Relaxed structures from a DFT study of Pt on Al's site paired with one Al vacancy in Pt2Al3 (P-3m1)

They can include metastable forms and reference structures, such as a clean host or a free molecule. Learned potentials proposed many of the starting structures, and made any amorphous part.

A periodic cell (Al79Pt55), relaxed in r2SCAN:
134
Lattice="12.636 0 0 -6.318 10.9431 0 0 0 15.5747" pbc="T T T"
Al 4.213 0.007 0.014
Al 8.43 0.002 0.036
Al 6.319 3.648 0.016
Al 10.522 3.65 0.031
Al 0.009 7.289 0.014
Al 4.214 7.293 0.016
Al 6.318 10.932 0.031
Pt 6.332 6.086 0.736
Pt 0.01 2.436 0.885
Pt 8.421 2.431 0.852
Pt 4.214 2.453 0.899
Pt -2.122 6.088 0.862
Pt 2.127 6.067 0.899
Pt -4.211 9.706 0.862
Pt 0.004 9.727 0.861
Pt 4.211 9.722 0.852
Al 2.113 1.122 1.819
Al 6.323 1.219 1.832
Al 10.529 1.213 1.827
Al -0.076 4.913 1.819
Al -2.113 8.505 1.844
Al 2.113 8.511 1.832
Al 8.285 4.953 1.901
Al 6.327 8.343 1.901
Al 4.463 5.007 1.959
Pt 2.114 3.649 2.596
Al 8.437 2.456 3.344
Al 4.241 9.723 3.344
Al -0.051 2.4 3.413
Al 4.269 2.388 3.414
Al -2.09 6.047 3.371
Al 2.098 6.147 3.413
Al -0.006 9.722 3.36
Al -4.23 9.754 3.371
Pt 2.108 1.243 4.316
Pt 6.346 1.213 4.322
Pt 10.509 1.202 4.314
Pt 0.027 4.848 4.316
Pt -2.123 8.499 4.331
Pt 2.119 8.534 4.322
Pt 4.06 4.774 4.386
Pt 8.505 4.818 4.364
Pt 6.32 8.601 4.364
Al 6.296 3.716 5.047
Al 4.262 7.239 5.047
Al 8.361 7.257 5.022
Al 0.011 0.015 5.216
Al 4.207 0.002 5.205
Al -2.086 3.647 5.216
Al 0.001 7.286 5.205
Al 2.107 10.942 5.229
Pt 6.298 6.066 6.022
Pt -0.004 2.427 6.066
Pt 4.222 2.413 6.076
Pt 8.415 2.416 6.065
Pt -2.102 6.095 6.07
Pt 2.096 6.094 6.076
Pt -4.195 9.72 6.07
Pt 0.004 9.727 6.053
Pt 4.195 9.724 6.065
Al 6.289 1.245 7.018
Al 10.553 1.227 7.015
Al 2.114 1.272 7
Al 0.054 4.839 7
Al 4.17 4.837 7.001
Al 8.402 4.867 7.009
Al -2.108 8.508 7.024
Al 2.118 8.468 7.017
Al 6.312 8.488 7.009
Al 0.011 2.436 8.55
Al 8.423 2.426 8.545
Al -2.089 6.064 8.543
Al 6.293 6.063 8.511
Al -4.215 9.747 8.543
Al 0.01 9.731 8.542
Al 4.209 9.726 8.545
Al 4.206 2.435 8.553
Al 2.108 6.069 8.553
Pt 2.106 1.218 9.52
Pt 6.319 1.213 9.522
Pt 10.533 1.215 9.516
Pt 0.003 4.859 9.52
Pt 4.212 4.861 9.519
Pt 8.42 4.864 9.504
Pt -2.103 8.511 9.515
Pt 2.106 8.51 9.522
Pt 6.318 8.504 9.504
Al 2.108 3.647 10.391
Al 6.319 3.647 10.377
Al 10.529 3.647 10.372
Al 0.002 7.295 10.374
Al 4.214 7.293 10.377
Al 8.423 7.293 10.362
Al -2.104 10.942 10.374
Al 2.107 10.942 10.372
Al 6.319 10.939 10.371
Pt -2.105 6.079 11.242
Pt 6.32 6.078 11.238
Pt -4.21 9.725 11.242
Pt 0 2.43 11.251
Pt 4.213 2.428 11.251
Pt 8.426 2.428 11.252
Pt 2.105 6.079 11.251
Pt 0.003 9.727 11.257
Pt 4.212 9.727 11.252
Al 2.107 1.213 12.211
Al 6.315 1.218 12.216
Al 10.536 1.217 12.213
Al 0 4.863 12.211
Al 4.213 4.862 12.212
Al 8.427 4.866 12.207
Al -2.108 8.508 12.211
Al 2.108 8.505 12.216
Al 6.323 8.509 12.207
Al -0.004 2.427 13.744
Al 4.215 2.431 13.746
Al 8.432 2.443 13.744
Al -2.106 6.076 13.738
Al 2.108 6.08 13.746
Al 6.321 6.079 13.726
Al -4.213 9.726 13.738
Al -0.007 9.721 13.746
Al 4.227 9.725 13.743
Pt 2.107 1.214 14.714
Pt 6.315 1.214 14.707
Pt 10.538 1.218 14.707
Pt 0.001 4.862 14.714
Pt 4.197 4.853 14.705
Pt 8.446 4.857 14.698
Pt -2.104 8.51 14.705
Pt 2.105 8.507 14.706
Pt 6.325 8.531 14.698
Al 2.114 3.65 15.483
Al -4.209 7.295 15.573

A periodic cell (Al79Pt55), relaxed in r2SCAN:
134
Lattice="12.636 0 0 -6.318 10.9431 0 0 0 15.5747" pbc="T T T"
Al 0.008 7.289 0.012
Al 4.213 7.295 0.013
Al 2.115 10.94 0.012
Al 0.058 0.007 0.102
Al 4.168 0.026 0.114
Al 2.129 3.594 0.102
Pt -0.035 2.452 0.681
Pt 4.293 2.471 0.832
Pt -4.206 9.638 0.832
Pt 8.449 2.427 0.868
Pt -2.089 6.061 0.868
Pt 2.105 6.057 0.867
Pt 6.327 6.075 0.874
Pt -0.004 9.73 0.863
Pt 4.231 9.74 0.867
Al 6.315 1.228 1.831
Al 4.218 4.844 1.842
Al 8.442 4.854 1.836
Al -2.117 8.508 1.831
Al 2.107 8.511 1.821
Al 6.338 8.517 1.842
Al 10.644 1.279 1.882
Al 0.003 4.733 1.882
Pt -0.03 2.449 3.327
Al 4.106 2.355 3.296
Al -4.198 9.858 3.296
Al 8.399 2.413 3.353
Al -2.102 6.111 3.353
Al 2.11 6.105 3.35
Al 6.317 6.08 3.364
Al -0.007 9.731 3.351
Al 4.192 9.711 3.35
Pt 6.298 1.214 4.32
Pt 4.194 4.858 4.328
Pt 8.444 4.852 4.328
Pt -2.114 8.529 4.32
Pt 2.1 8.515 4.318
Pt 6.314 8.531 4.328
Pt 10.404 1.143 4.373
Pt 2.149 1.192 4.444
Pt 0 5.009 4.373
Al -0.021 0.057 5.046
Al -2.041 3.61 5.043
Al 2.047 3.637 5.046
Al 4.198 0.008 5.182
Al 6.312 3.651 5.169
Al -0.011 7.329 5.211
Al 4.215 7.294 5.195
Al 8.419 7.3 5.169
Al 2.072 10.937 5.211
Pt 6.32 6.079 6.049
Pt -0.001 2.433 6.117
Pt 4.224 2.458 6.063
Pt 8.416 2.451 6.07
Pt -2.126 6.077 6.07
Pt 2.116 6.086 6.073
Pt -4.228 9.704 6.063
Pt -0.014 9.735 6.064
Pt 4.211 9.716 6.073
Al 2.1 1.22 7.028
Al 6.311 1.237 7.017
Al 10.54 1.229 7.034
Al -0.006 4.849 7.034
Al 4.202 4.863 7.017
Al 8.429 4.861 7.019
Al -2.128 8.507 7.017
Al 2.11 8.509 7.02
Al 6.314 8.521 7.017
Al 4.207 2.433 8.547
Al 6.319 6.079 8.541
Al -4.215 9.731 8.547
Al -0.005 9.73 8.548
Al 0.001 2.432 8.571
Al 8.424 2.433 8.551
Al -2.107 6.079 8.551
Al 2.105 6.08 8.551
Al 4.211 9.728 8.551
Pt 2.114 1.212 9.527
Pt 6.318 1.215 9.516
Pt 10.523 1.212 9.528
Pt 0 4.873 9.528
Pt 4.215 4.864 9.515
Pt 8.424 4.864 9.518
Pt -2.105 8.513 9.516
Pt 2.102 8.514 9.516
Pt 6.32 8.51 9.515
Al 0.003 -0.001 10.383
Al 4.213 0 10.383
Al 8.422 -0.001 10.384
Al -2.103 3.646 10.386
Al 2.108 3.646 10.383
Al 6.318 3.648 10.382
Al -4.212 7.296 10.382
Al 0 7.298 10.384
Al 4.213 7.295 10.379
Pt 0.004 2.43 11.245
Pt 4.218 2.434 11.25
Pt 8.421 2.435 11.246
Pt -2.11 6.081 11.246
Pt 2.112 6.083 11.243
Pt 6.32 6.079 11.245
Pt -4.21 9.722 11.249
Pt 0.002 9.726 11.247
Pt 4.213 9.721 11.243
Al 2.119 1.209 12.226
Al 6.318 1.214 12.216
Al 10.53 1.209 12.213
Al 0.006 4.867 12.213
Al 4.214 4.861 12.215
Al 8.427 4.862 12.216
Al -2.104 8.513 12.216
Al 2.109 8.51 12.221
Al 6.321 8.511 12.214
Al 0.02 2.42 13.723
Al 4.208 2.42 13.749
Al 8.427 2.414 13.742
Al -2.089 6.087 13.742
Al 2.115 6.074 13.742
Al 6.315 6.082 13.742
Al -4.203 9.737 13.749
Al -0.001 9.728 13.745
Al 4.222 9.723 13.742
Pt 2.129 1.203 14.701
Pt 6.333 1.2 14.699
Pt 10.508 1.183 14.686
Pt 0.018 4.899 14.686
Pt 4.219 4.877 14.696
Pt 8.428 4.862 14.701
Pt -2.084 8.507 14.7
Pt 2.112 8.508 14.713
Pt 6.31 8.499 14.696
Al -2.098 3.643 15.529
Al 6.336 3.643 15.571
Al -4.199 7.283 15.571

A periodic cell (Al79Pt55), relaxed in r2SCAN:
134
Lattice="12.636 0 0 -6.318 10.9431 0 0 0 15.5747" pbc="T T T"
Al 2.127 3.625 0.018
Al -4.215 7.316 0.003
Al 0.014 7.302 0.038
Al 4.228 7.294 0.033
Pt 0.03 2.391 0.873
Pt 4.236 2.426 0.877
Pt 8.398 2.422 0.893
Pt -2.104 6.111 0.875
Pt 2.133 6.078 0.883
Pt 6.311 6.066 0.897
Pt -4.209 9.72 0.861
Pt 0.014 9.721 0.869
Pt 4.218 9.703 0.884
Al 2.047 1.183 1.799
Al 6.352 1.222 1.832
Al 10.577 1.234 1.775
Al -0.06 4.774 1.773
Al 8.487 4.829 1.807
Al 4.223 4.86 1.843
Al -2.127 8.508 1.812
Al 2.153 8.512 1.827
Al 6.322 8.555 1.81
Al 0.018 2.404 3.346
Al -2.087 6.083 3.348
Al 2.095 6.064 3.347
Al -4.205 9.723 3.346
Al 0.01 9.713 3.349
Al 4.23 9.731 3.349
Al 4.208 2.407 3.352
Al 8.444 2.413 3.358
Al 6.34 6.082 3.356
Pt 2.12 1.2 4.327
Pt 6.325 1.201 4.335
Pt 10.543 1.206 4.314
Pt 0.006 4.846 4.305
Pt 4.221 4.848 4.335
Pt 8.441 4.854 4.32
Pt -2.096 8.507 4.325
Pt 2.114 8.503 4.33
Pt 6.333 8.507 4.328
Al -2.094 3.635 5.184
Al 2.114 3.633 5.177
Al 6.332 3.636 5.17
Al -4.199 7.286 5.18
Al 0.009 7.282 5.178
Al 4.224 7.285 5.167
Al -6.306 10.934 5.197
Al -2.095 10.932 5.188
Al 2.118 10.934 5.18
Pt 2.113 6.066 6.049
Pt 0.01 2.421 6.053
Pt 4.224 2.418 6.06
Pt 8.437 2.421 6.059
Pt -2.094 6.068 6.055
Pt 6.332 6.069 6.054
Pt -4.198 9.717 6.056
Pt 0.009 9.716 6.059
Pt 4.223 9.717 6.051
Al 2.116 1.207 7.021
Al 6.335 1.208 7.024
Al 10.542 1.207 7.016
Al 0.01 4.85 7.011
Al 4.226 4.848 7.014
Al 8.437 4.85 7.018
Al -2.095 8.497 7.02
Al 2.115 8.501 7.011
Al 6.333 8.502 7.013
Al 2.114 6.066 8.538
Al 6.335 6.066 8.544
Al -4.197 9.717 8.549
Al 0.011 9.716 8.549
Al 4.224 9.719 8.54
Al 0.01 2.423 8.553
Al 4.226 2.417 8.552
Al 8.442 2.422 8.56
Al -2.092 6.064 8.554
Pt 2.118 1.207 9.519
Pt 6.337 1.209 9.522
Pt 10.543 1.207 9.517
Pt 4.228 4.846 9.501
Pt 8.439 4.849 9.519
Pt 0.012 4.851 9.512
Pt -2.094 8.496 9.518
Pt 2.114 8.501 9.497
Pt 6.336 8.501 9.501
Al -2.091 3.634 10.405
Al 2.119 3.634 10.383
Al 6.336 3.634 10.389
Al -4.198 7.285 10.384
Al 0.01 7.284 10.391
Al 4.227 7.283 10.358
Al -6.303 10.933 10.363
Al -2.094 10.933 10.405
Al 2.121 10.934 10.385
Pt 4.225 2.42 11.247
Pt 2.135 6.074 11.213
Pt 6.319 6.078 11.226
Pt -4.201 9.718 11.245
Pt 0.013 9.719 11.238
Pt 4.226 9.697 11.215
Pt 0.009 2.422 11.263
Pt 8.455 2.42 11.281
Pt -2.096 6.059 11.262
Al 10.565 1.148 12.216
Al 2.091 1.213 12.228
Al 6.357 1.228 12.232
Al 4.234 4.842 12.209
Al 0.048 4.859 12.204
Al 8.395 4.865 12.218
Al -2.11 8.483 12.222
Al 2.12 8.51 12.199
Al 6.34 8.514 12.206
Al 2.166 6.097 13.712
Al 6.284 6.142 13.737
Al 0.004 9.721 13.731
Al 4.253 9.666 13.732
Al -0.06 2.427 13.799
Al 4.193 2.395 13.751
Al 8.596 2.436 13.807
Al -2.089 5.961 13.775
Al -4.241 9.755 13.763
Pt 10.599 0.997 14.695
Pt 2.114 1.209 14.697
Pt 6.332 1.203 14.698
Pt 4.225 4.86 14.699
Pt 0.166 4.957 14.673
Pt 8.285 4.956 14.691
Pt -2.082 8.499 14.682
Pt 2.108 8.495 14.686
Pt 6.324 8.524 14.703
Pt -2.09 3.624 15.167
Al 6.314 3.633 15.556
Al -2.105 10.934 15.562
Al 2.123 10.934 15.57

A periodic cell (Al79Pt55), relaxed in r2SCAN:
134
Lattice="12.636 0 0 -6.318 10.9431 0 0 0 15.5747" pbc="T T T"
Al 2.103 10.94 0.025
Pt 8.421 2.431 0.844
Pt -2.137 6.092 0.831
Pt 6.343 6.092 0.831
Pt -4.215 9.691 0.831
Pt -0.005 9.722 0.844
Pt 4.212 9.723 0.844
Pt 0.013 2.438 0.861
Pt 4.193 2.438 0.861
Pt 2.103 6.058 0.862
Al 2.103 1.223 1.778
Al 6.254 1.247 1.808
Al 10.588 1.248 1.808
Al 0.006 4.855 1.778
Al 4.2 4.855 1.778
Al 8.421 4.855 1.805
Al 2.103 8.438 1.808
Al -2.105 8.51 1.805
Al 6.311 8.51 1.805
Al 8.421 2.414 3.329
Al -2.144 6.096 3.315
Al 6.35 6.096 3.315
Al -4.215 9.683 3.315
Al 0.01 9.731 3.329
Al 4.196 9.731 3.329
Al 0.1 2.488 3.368
Al 4.106 2.488 3.368
Al 2.103 5.958 3.368
Pt 2.103 1.032 4.286
Pt 6.314 1.213 4.291
Pt 10.528 1.213 4.291
Pt 8.421 4.864 4.303
Pt -0.159 4.951 4.285
Pt 4.366 4.951 4.285
Pt -2.112 8.506 4.303
Pt 2.103 8.507 4.291
Pt 6.318 8.506 4.303
Pt 2.103 3.644 4.744
Al 6.333 3.639 5.178
Al 10.51 3.639 5.177
Al -0.007 7.31 5.177
Al 4.213 7.31 5.177
Al 8.421 7.292 5.192
Al -2.095 10.927 5.177
Al 2.103 10.94 5.156
Al 6.301 10.927 5.177
Pt -0.025 2.415 6.049
Pt 4.231 2.415 6.049
Pt 8.421 2.422 6.042
Pt 2.103 6.102 6.049
Pt 0.002 9.727 6.042
Pt 4.204 9.727 6.042
Pt -2.123 6.084 6.061
Pt 6.329 6.084 6.061
Pt -4.215 9.708 6.061
Al 6.291 1.227 6.998
Al 10.552 1.227 6.998
Al 2.103 1.276 6.972
Al 0.052 4.829 6.972
Al 4.154 4.828 6.972
Al 8.421 4.87 7.012
Al -2.118 8.503 7.012
Al 2.103 8.48 6.998
Al 6.324 8.503 7.012
Al -0.009 2.425 8.533
Al 4.215 2.425 8.533
Al 8.421 2.422 8.529
Al -2.097 6.069 8.532
Al 2.103 6.083 8.533
Al 6.303 6.069 8.532
Al -4.215 9.738 8.532
Al 0.002 9.727 8.529
Al 4.204 9.727 8.529
Pt 2.103 1.216 9.491
Pt 6.319 1.21 9.502
Pt 10.523 1.21 9.502
Pt 0 4.858 9.491
Pt 4.206 4.858 9.491
Pt 8.421 4.856 9.505
Pt -2.105 8.51 9.505
Pt 2.103 8.512 9.502
Pt 6.311 8.51 9.505
Al 8.421 7.292 10.349
Al 4.209 0.001 10.366
Al 12.633 0.001 10.366
Al 2.103 3.644 10.357
Al 6.311 3.642 10.366
Al 10.531 3.642 10.366
Al 0.001 7.29 10.366
Al 4.205 7.29 10.366
Al 2.103 10.94 10.384
Pt 0.002 2.431 11.235
Pt 4.205 2.431 11.235
Pt 8.421 2.428 11.227
Pt -2.106 6.074 11.229
Pt 2.103 6.071 11.235
Pt 6.312 6.074 11.229
Pt -4.215 9.727 11.229
Pt -0.003 9.724 11.227
Pt 4.209 9.724 11.227
Al 2.103 1.221 12.2
Al 6.296 1.224 12.2
Al 10.546 1.224 12.2
Al 0.004 4.856 12.2
Al 4.202 4.856 12.2
Al 8.421 4.865 12.195
Al -2.113 8.506 12.195
Al 2.103 8.485 12.201
Al 6.319 8.506 12.195
Al 8.421 2.423 13.718
Al -2.076 6.057 13.727
Al 6.282 6.057 13.727
Al 0.002 9.727 13.718
Al 4.204 9.727 13.718
Al -4.215 9.762 13.727
Al 0.056 2.463 13.759
Al 4.15 2.463 13.759
Al 2.103 6.007 13.759
Pt 2.103 1.208 14.692
Pt 6.325 1.206 14.682
Pt 10.517 1.206 14.682
Pt -0.007 4.862 14.692
Pt 4.213 4.862 14.692
Pt 8.421 4.852 14.673
Pt -2.102 8.512 14.673
Pt 2.103 8.52 14.682
Pt 6.308 8.512 14.673
Al 8.421 7.292 15.504
Al 0.001 0.008 15.552
Al 4.205 0.008 15.552
Al -2.097 3.642 15.552
Al 6.303 3.642 15.552
Al 0.005 7.283 15.552
Al 4.201 7.283 15.552
